Relaxed crystal structures

SnSe (Pnma), relaxed in vdW-DF-cx:
{"group": "Pnma", "cell": {"a": 11.472, "b": 4.17, "c": 4.384}, "sites": [["Sn", "4c", 0.1177, 0.25, 0.0946], ["Se", "4c", 0.3569, 0.25, 0.0222]]}

Sn2SeS (P21/m), relaxed in vdW-DF-cx:
{"group": "P2_1/m", "cell": {"a": 11.269, "b": 4.082, "c": 4.351, "beta": 90.09}, "sites": [["Sn", "2e", 0.1239, 0.25, 0.086], ["Sn", "2e", 0.6117, 0.25, 0.375], ["S", "2e", 0.3572, 0.25, 0.0203], ["Se", "2e", 0.8538, 0.25, 0.4761]]}

InSnSe2 (R3m), relaxed in vdW-DF-cx:
{"group": "R3m", "cell": {"a": 4.027, "c": 49.38}, "sites": [["Se", "3a", 0, 0, 0], ["In", "3a", 0, 0, 0.3598], ["In", "3a", 0, 0, 0.4165], ["Se", "3a", 0, 0, 0.1096], ["Sn", "3a", 0, 0, 0.5003], ["Se", "3a", 0, 0, 0.8637], ["Se", "3a", 0, 0, 0.2505], ["Sn", "3a", 0, 0, 0.6138]]}

RaSnSe2 (Cm), relaxed in vdW-DF-cx:
{"group": "Cm", "cell": {"a": 12.291, "b": 4.295, "c": 4.835, "beta": 90.76}, "sites": [["Sn", "2a", 0, 0, 0], ["Se", "2a", 0.4886, 0, 0.3984], ["Se", "2a", 0.2116, 0, 0.9623], ["Ra", "2a", 0.7632, 0, 0.4637]]}

RaSnSe2 (Pm), no spin, relaxed in vdW-DF-cx:
{"group": "Pm", "cell": {"a": 6.394, "b": 4.582, "c": 4.556, "beta": 106.89}, "sites": [["Sn", "1a", 0, 0, 0], ["Se", "1b", 0.9753, 0.5, 0.3593], ["Se", "1a", 0.4233, 0, 0.1034], ["Ra", "1b", 0.5305, 0.5, 0.6439]]}
